Relaxed point defects in Lu2Si2O7 (P43212)

Each is one defect in a periodic cell, named by the atoms that it adds and removes. Nearby atoms may have rearranged, and its site needn't be the most stable one. Unless it was free, the lattice is the bulk crystal's, which may come from another functional.

One interstitial F atom (FLu16O56Si16, charge +1), loosely relaxed in r2SCAN:
89
Lattice="6.5558 6.5558 0 -6.5558 6.5558 0 0 0 11.9525" pbc="T T T"
O -2.373 7.846 0.542
O 4.186 7.859 0.529
O -1.073 10.209 0.82
O -1.078 3.646 0.86
Lu 4.214 5.756 1.293
Si -2.278 2.65 1.426
O 3.08 3.739 1.405
Lu -2.326 5.77 1.363
Si -2.273 9.219 1.396
O -0.196 12.681 1.401
O -3.46 3.753 1.476
O -0.198 6.137 1.479
Si -5.556 7.223 1.488
Si 0.987 7.24 1.507
Lu 0.969 4.109 1.568
Lu 0.978 10.693 1.566
O -4.386 6.223 2.131
O 2.188 6.242 2.075
O 0.93 2.02 2.386
O 0.895 8.605 2.392
O 4.477 8.612 2.947
O -2.04 8.681 2.929
O 4.436 5.355 3.438
O -1.986 5.607 3.542
F -0.216 0.372 3.894
O 0.377 4.371 3.875
O 0.452 11.085 3.946
Lu 2.405 5.574 4.327
Si -0.812 12.026 4.328
Lu -3.979 5.542 4.427
Si -0.634 5.561 4.428
Si -2.614 8.865 4.448
O 2.791 3.448 4.472
O 0.43 6.775 4.454
Si 3.942 8.816 4.48
O 2.84 9.997 4.463
Lu 0.827 2.329 4.591
Lu 0.838 8.885 4.563
O -3.551 7.619 4.994
O 2.961 7.61 5.052
O -1.258 9.03 5.335
O -1.276 2.407 5.382
O 5.248 5.445 5.867
O -1.189 5.342 5.957
O -5.799 7.008 5.972
O 2.427 5.306 6.525
O -3.985 5.262 6.604
O 1.109 9.521 6.825
O 1.087 2.984 6.867
O 0.188 0.397 7.312
Lu -4.117 7.43 7.323
Lu 2.329 7.389 7.335
Si 2.302 3.957 7.415
Si 5.432 5.854 7.424
O 0.229 7.013 7.401
O -3.058 9.42 7.426
Si -0.969 5.934 7.472
Lu -0.933 8.999 7.542
O 3.47 9.358 7.523
Si 2.31 10.481 7.459
Lu -0.972 2.573 7.561
O 4.411 6.945 8.048
O -2.125 6.966 8.05
O -0.93 11.098 8.298
O -0.914 4.597 8.379
O 2.101 4.539 8.932
O 2.024 11.037 8.972
O -4.543 7.487 9.476
O 2.022 7.479 9.518
O -0.329 2.226 9.784
O -0.322 8.782 9.799
O 6.137 6.388 10.347
Lu -2.444 7.55 10.327
Lu 4.113 7.566 10.312
Si 0.668 1.03 10.376
O -2.816 3.126 10.444
O -0.439 6.399 10.429
Si 0.663 7.584 10.399
O -2.817 9.671 10.418
Si -3.921 4.304 10.487
Si 2.646 4.307 10.463
Lu -0.796 10.819 10.532
Lu -0.809 4.275 10.568
O 3.651 5.504 11.025
O -2.929 5.508 11.05
O 1.282 4.217 11.336
O 1.281 10.771 11.371
O 1.224 1.229 11.908
O 1.205 7.806 11.932

One interstitial F atom (FLu16O56Si16, charge +3, atomic moments summing to 1.7 μB), loosely relaxed in r2SCAN:
89
Lattice="6.5558 6.5558 0 -6.5558 6.5558 0 0 0 11.9525" pbc="T T T"
O 1.239 7.79 0.004
O -4.655 7.606 0.193
O 4.232 7.833 0.528
F -2.214 7.907 0.634
O -1.03 3.631 0.913
O -1.018 10.206 0.92
Lu -2.272 5.628 1.432
Lu 4.275 5.801 1.366
Si -2.208 2.592 1.452
O -3.392 3.691 1.541
O 3.125 3.748 1.508
O -0.182 6.135 1.482
Si 1.026 7.217 1.528
Lu 1 4.147 1.627
Si -2.2 9.312 1.569
Lu 1.053 10.623 1.614
O -0.122 12.697 1.554
O 2.221 6.213 2.103
O -4.289 6.112 2.35
Si -5.664 7.006 2.43
O 0.925 8.562 2.429
O 1.039 2.043 2.464
O 4.567 8.5 2.95
O -2.052 8.563 2.985
O 4.598 5.538 3.566
O -1.9 5.61 3.582
O 0.44 4.373 3.901
O 0.469 10.917 3.928
O -6.114 6.805 4.092
Lu 2.51 5.584 4.379
Si -0.591 12.067 4.4
O 2.908 3.465 4.51
Lu -3.879 5.465 4.472
Si -0.562 5.557 4.48
O 0.512 6.744 4.536
Si 4.018 8.737 4.483
Si -2.575 8.819 4.533
O 2.95 9.944 4.472
Lu 0.901 8.852 4.615
Lu 0.919 2.423 4.668
O -3.592 7.618 5.08
O 3.017 7.585 5.106
O -1.176 2.295 5.356
O -1.214 8.937 5.387
O -1.181 5.298 5.991
O -0.943 12.125 5.974
O -4.202 5.321 6.599
O 2.435 5.273 6.577
O 1.137 2.907 6.885
O 1.097 9.527 6.864
Lu -4.101 7.417 7.28
Lu 2.346 7.391 7.347
O 0.235 7.028 7.429
Lu -1.024 2.658 7.486
Si 2.339 3.924 7.467
Si -0.935 5.937 7.494
O -3.024 9.385 7.464
O 3.453 9.446 7.496
Si 2.254 10.523 7.492
Si 5.552 5.915 7.552
Lu -0.904 9.024 7.579
O 0.288 0.391 7.85
O 4.398 6.961 8.033
O -2.141 6.93 8.059
O -0.861 4.616 8.407
O -0.956 11.099 8.379
O 2.13 4.444 9.002
O -4.499 4.544 9.016
Si 0.48 0.839 9.519
O -4.482 7.541 9.47
O 2.03 7.467 9.533
O -0.417 2.207 9.584
O -0.328 8.75 9.843
Lu -2.396 7.5 10.231
Lu 4.088 7.564 10.326
O 6.167 6.375 10.382
Si 0.682 7.561 10.428
O -2.779 3.155 10.484
Si -3.895 4.324 10.537
Si 2.693 4.263 10.532
O -0.425 6.375 10.474
Lu -0.74 4.236 10.563
O -2.797 9.593 10.585
Lu -0.772 10.791 10.58
O -2.926 5.549 11.136
O 3.708 5.466 11.068
O 1.324 4.204 11.406
O 1.307 10.746 11.415
O 0.917 1.659 11.732

One interstitial F atom (FLu16O56Si16, atomic moments summing to 0.9 μB), loosely relaxed in r2SCAN:
89
Lattice="6.5558 6.5558 0 -6.5558 6.5558 0 0 0 11.9525" pbc="T T T"
O -2.365 7.866 0.524
O 4.177 7.858 0.564
O -1.096 3.671 0.839
O -1.087 10.23 0.841
Lu 4.226 5.741 1.309
Lu -2.314 5.788 1.32
Si -2.283 2.67 1.427
O 3.062 3.728 1.429
Si -2.276 9.22 1.405
O -3.471 3.769 1.48
Lu 0.954 4.138 1.528
O -0.18 6.16 1.451
Si -5.562 7.237 1.497
Si 1.005 7.26 1.498
O -0.204 12.697 1.476
Lu 0.971 10.724 1.598
O -4.358 6.267 2.112
O 2.204 6.26 2.073
O 0.855 2.047 2.358
O 0.904 8.624 2.382
O -2.024 8.673 2.932
O -2.048 2.128 2.965
O 4.43 5.228 3.481
O -1.923 5.568 3.458
O 0.425 4.471 3.817
O 0.496 11.154 3.929
F 6.1 6.975 4.045
Lu 2.409 5.515 4.33
Lu -3.868 5.561 4.421
Si -0.625 5.616 4.411
Si -0.822 11.983 4.39
Lu 0.623 2.414 4.513
O 2.73 3.28 4.504
O 0.415 6.839 4.484
Si 3.912 8.808 4.489
Si -2.519 8.888 4.481
O 2.816 9.985 4.47
Lu 0.861 8.94 4.566
O 2.959 7.572 5.017
O -4.963 7.229 5.186
O -2.879 7.458 5.218
O -1.177 9.335 5.293
O -1.349 2.44 5.432
O -1.193 5.318 5.921
O 5.335 5.481 5.942
O 2.389 5.27 6.488
O -4.048 5.203 6.603
O 1.027 2.99 6.843
O 1.107 9.452 6.848
Lu 2.296 7.345 7.333
Lu -4.244 7.365 7.269
Si 2.261 3.926 7.391
O 0.169 6.993 7.406
O -3.107 9.386 7.42
O 0.173 0.453 7.532
Si -1.029 5.906 7.458
Si 5.542 5.927 7.512
Lu -0.977 9.009 7.519
Si 2.297 10.429 7.476
Lu -0.961 2.454 7.596
O 3.458 9.31 7.561
O -2.19 6.923 8.06
O 4.326 6.876 8.092
O -0.918 11.089 8.323
O -0.954 4.561 8.358
O 2.077 4.534 8.909
O 2.003 11 8.986
O -4.569 7.481 9.5
O 1.982 7.456 9.514
O -0.375 2.212 9.842
O -0.355 8.768 9.795
Lu -2.489 7.547 10.282
Lu 4.074 7.548 10.319
Si 0.637 1.009 10.385
Si 2.621 4.307 10.44
O 6.09 6.378 10.431
Si 0.629 7.575 10.396
O -2.837 9.677 10.409
O -2.854 3.111 10.484
Si -3.952 4.295 10.501
Lu -0.848 4.27 10.531
O -0.469 6.391 10.451
Lu -0.815 10.81 10.521
O -2.953 5.504 11.039
O 3.609 5.497 11.046
O 1.256 4.21 11.31
O 1.254 10.78 11.393
O 1.214 1.215 11.915
O 1.208 7.817 11.918

One interstitial F atom (FLu16O56Si16, charge +2, atomic moments summing to 0.9 μB), loosely relaxed in r2SCAN:
89
Lattice="6.5558 6.5558 0 -6.5558 6.5558 0 0 0 11.9525" pbc="T T T"
O 1.256 7.802 0.003
O -4.929 7.341 0.34
O 4.235 7.825 0.539
F -2.343 7.902 0.648
O -1.05 3.648 0.926
O -1.018 10.142 0.902
Lu -2.272 5.611 1.422
Lu 4.273 5.802 1.381
Si -2.217 2.591 1.452
O -3.413 3.676 1.52
O 3.133 3.775 1.536
O -0.192 6.163 1.465
Si 1.027 7.228 1.527
Lu 0.993 4.155 1.61
Si -2.221 9.303 1.579
Lu 1.036 10.622 1.618
O -0.148 12.627 1.571
O 2.214 6.22 2.104
Si -5.556 7.077 2.102
O -4.25 6.09 2.301
O 1.023 2.102 2.425
O 0.925 8.565 2.435
O 4.55 8.521 2.958
O -2.055 8.561 2.997
O -1.909 5.616 3.581
O 4.605 5.588 3.597
O 0.438 4.381 3.897
O 0.464 10.928 3.926
O -6.037 6.826 3.995
Lu -3.928 5.51 4.442
Lu 2.51 5.588 4.377
Si -0.537 12.153 4.371
O 2.906 3.466 4.502
Si -0.568 5.561 4.478
O 0.505 6.755 4.534
Si -2.574 8.826 4.55
Si 4.012 8.762 4.492
O 2.951 9.976 4.483
Lu 0.909 2.386 4.618
Lu 0.905 8.871 4.619
O -3.576 7.625 5.107
O 2.999 7.608 5.1
O -1.175 2.293 5.359
O -1.207 8.955 5.394
O -1.173 5.31 5.993
O -0.836 12.227 5.973
O -4.206 5.324 6.593
O 2.452 5.276 6.569
O 1.145 2.919 6.865
O 1.119 9.509 6.871
Lu -4.135 7.41 7.325
Lu 2.368 7.39 7.34
O 0.244 7.02 7.44
Lu -0.981 2.607 7.514
Si 2.346 3.925 7.455
Si -0.933 5.931 7.501
O -3.021 9.383 7.475
O 3.483 9.447 7.48
Si 2.278 10.519 7.479
Si 5.637 5.965 7.576
Lu -0.899 9.026 7.58
O 0.314 0.461 7.949
O 4.415 6.962 8.026
O -2.134 6.928 8.073
O -0.858 4.604 8.409
O -0.911 11.107 8.351
O 2.132 4.447 8.993
O -4.471 4.531 9.007
O -4.429 7.528 9.52
O 2.038 7.463 9.525
O -0.442 2.238 9.631
Si 0.542 0.934 9.811
O -0.314 8.747 9.842
Lu -2.38 7.493 10.257
Lu 4.094 7.542 10.325
O 6.097 6.346 10.355
Si 0.697 7.561 10.427
O -2.803 3.122 10.5
Si 2.685 4.248 10.527
Si -3.893 4.312 10.534
O -0.399 6.371 10.482
Lu -0.768 4.231 10.576
O -2.78 9.599 10.561
Lu -0.779 10.789 10.572
O -2.876 5.51 11.112
O 3.675 5.459 11.086
O 1.316 4.155 11.396
O 1.303 10.767 11.407
O 0.723 1.48 11.606

One interstitial F atom (FLu32O112Si32, charge -1), relaxed in r2SCAN:
177
Lattice="-13.1115 0 0 0 -13.1115 0 -6.5558 -6.5558 11.9525" pbc="T T T"
O -5.348 -11.899 0.001
O -11.884 -5.379 0
O -5.329 -5.343 0.008
O -12.387 -11.41 0.072
F -10.976 -13.173 0.175
O -8.853 -11.814 0.591
O -2.404 -11.827 0.585
O -8.917 -5.297 0.557
O -2.355 -5.267 0.592
O -7.628 -9.455 0.905
O -1.137 -9.437 0.889
O -7.609 -2.962 0.868
O -1.059 -2.917 0.897
O -13.237 -13.561 1.423
Si -12.003 -12.479 1.408
Lu -8.867 -7.37 1.386
Lu -2.3 -7.37 1.393
Si -8.815 -3.938 1.434
Lu -8.957 -0.801 1.396
Lu -2.265 -0.794 1.382
O -6.771 -13.564 1.488
Si -5.576 -12.47 1.525
Si -8.805 -10.467 1.481
Si -2.298 -10.472 1.462
O -10.011 -9.391 1.489
O -3.489 -9.382 1.533
Lu -12.156 -9.145 1.542
O -13.286 -7.029 1.501
O -6.74 -6.983 1.51
Si -12.102 -5.93 1.532
Si -5.544 -5.898 1.54
Si -2.255 -3.911 1.476
O -10 -2.839 1.454
O -3.442 -2.812 1.519
Lu -5.596 -8.999 1.64
Lu -12.111 -2.431 1.624
Lu -5.582 -2.447 1.601
O -4.366 -13.461 2.096
O -10.896 -6.903 2.114
O -4.353 -6.894 2.123
O -10.947 -13.504 2.381
O -12.045 -11.177 2.443
O -5.664 -11.112 2.412
O -12.2 -4.56 2.403
O -5.631 -4.54 2.42
O -8.6 -11.031 3.009
O -2.045 -11.033 2.988
O -8.632 -4.511 2.965
O -2.055 -4.494 3.003
O -8.539 -14.039 3.563
O -1.981 -13.986 3.57
O -8.555 -7.478 3.57
O -2.006 -7.467 3.572
O -12.765 -8.779 3.851
O -6.199 -8.753 3.888
O -12.788 -2.213 3.895
O -6.179 -2.194 3.879
Lu -10.663 -7.541 4.343
Lu -10.627 -14.087 4.433
Si -7.19 -14.118 4.445
Lu -4.083 -14.075 4.354
Si -13.755 -7.582 4.442
Lu -4.092 -7.516 4.383
Si -13.755 -14.119 4.481
O -6.098 -12.925 4.489
Si -9.168 -10.836 4.539
Si -2.615 -10.83 4.518
O -10.265 -9.652 4.502
O -3.714 -9.642 4.488
Si -7.203 -7.559 4.457
O -12.663 -6.389 4.483
O -6.111 -6.367 4.487
Si -9.19 -4.296 4.493
Si -2.621 -4.287 4.533
O -10.287 -3.111 4.47
O -3.704 -3.087 4.494
O -12.663 -12.941 4.597
Lu -12.268 -10.829 4.573
Lu -5.726 -10.804 4.599
Lu -12.299 -4.257 4.587
Lu -5.722 -4.245 4.602
O -10.152 -12.03 5.131
O -3.617 -12.027 5.085
O -10.179 -5.491 5.086
O -3.633 -5.47 5.114
O -14.369 -10.742 5.396
O -7.808 -10.737 5.413
O -14.379 -4.212 5.418
O -7.833 -4.184 5.371
O -14.353 -14.356 5.998
O -7.763 -14.321 5.975
O -14.328 -7.775 5.973
O -7.762 -7.775 5.985
O -4.184 -14.376 6.538
O -10.756 -7.832 6.543
O -10.732 -14.39 6.628
O -4.186 -7.811 6.558
O -12.034 -16.745 6.871
O -5.472 -16.725 6.856
O -12.018 -10.197 6.872
O -5.468 -10.177 6.853
Lu -10.803 -5.748 7.35
Si -4.269 -15.732 7.42
Lu -10.8 -12.282 7.369
Lu -4.241 -12.288 7.353
O -16.194 -10.278 7.44
Si -10.833 -9.18 7.438
Si -4.27 -9.18 7.421
Lu -4.256 -5.726 7.413
O -16.202 -16.839 7.463
O -9.657 -16.844 7.504
Si -10.851 -15.754 7.481
Si -14.116 -13.775 7.515
Si -7.558 -13.743 7.501
O -12.925 -12.684 7.492
O -6.362 -12.656 7.458
O -9.634 -10.263 7.48
Si -14.118 -7.213 7.505
Si -7.551 -7.196 7.509
O -12.933 -6.112 7.467
O -6.37 -6.094 7.456
Lu -14.08 -17.217 7.602
Lu -7.533 -17.185 7.558
Lu -14.072 -10.662 7.582
Lu -7.513 -10.639 7.601
O -15.312 -12.772 8.08
O -8.741 -12.737 8.081
O -15.316 -6.219 8.1
O -8.756 -6.213 8.075
O -14.03 -15.126 8.406
O -7.475 -15.094 8.386
O -14.005 -8.574 8.374
O -7.435 -8.543 8.401
O -17.569 -15.16 8.944
O -17.585 -8.619 8.948
O -11.087 -15.208 9.01
O -11.03 -8.607 8.967
O -17.658 -12.23 9.536
O -11.101 -5.633 9.536
O -11.086 -12.208 9.552
O -17.7 -5.542 9.631
O -6.989 -17.427 9.745
O -13.434 -10.932 9.836
O -13.461 -17.472 9.857
O -6.883 -10.905 9.851
Lu -9.017 -18.681 10.342
Lu -15.546 -12.183 10.329
Lu -15.577 -18.731 10.378
Si -12.457 -18.666 10.422
Si -12.444 -12.117 10.43
Lu -9 -12.125 10.359
Si -5.896 -12.113 10.426
O -15.925 -10.096 10.388
O -13.53 -6.752 10.436
Si -5.977 -18.522 10.48
O -15.947 -16.589 10.458
O -9.407 -16.565 10.505
Si -17.025 -15.381 10.477
Si -10.498 -15.38 10.532
O -13.529 -13.315 10.468
O -7.017 -13.283 10.453
O -9.349 -9.998 10.453
Si -16.993 -8.888 10.46
Si -10.451 -8.816 10.494
O -6.978 -6.689 10.483
Lu -13.928 -15.434 10.587
Lu -7.396 -15.403 10.571
Lu -13.906 -8.881 10.564
Lu -7.314 -8.831 10.587
O -15.876 -7.753 10.94
O -16.003 -14.213 11.067
O -9.497 -14.176 11.082
O -9.461 -7.619 11.073
O -18.393 -15.389 11.337
O -11.848 -15.472 11.419
O -18.342 -9.02 11.35
O -11.803 -8.922 11.379
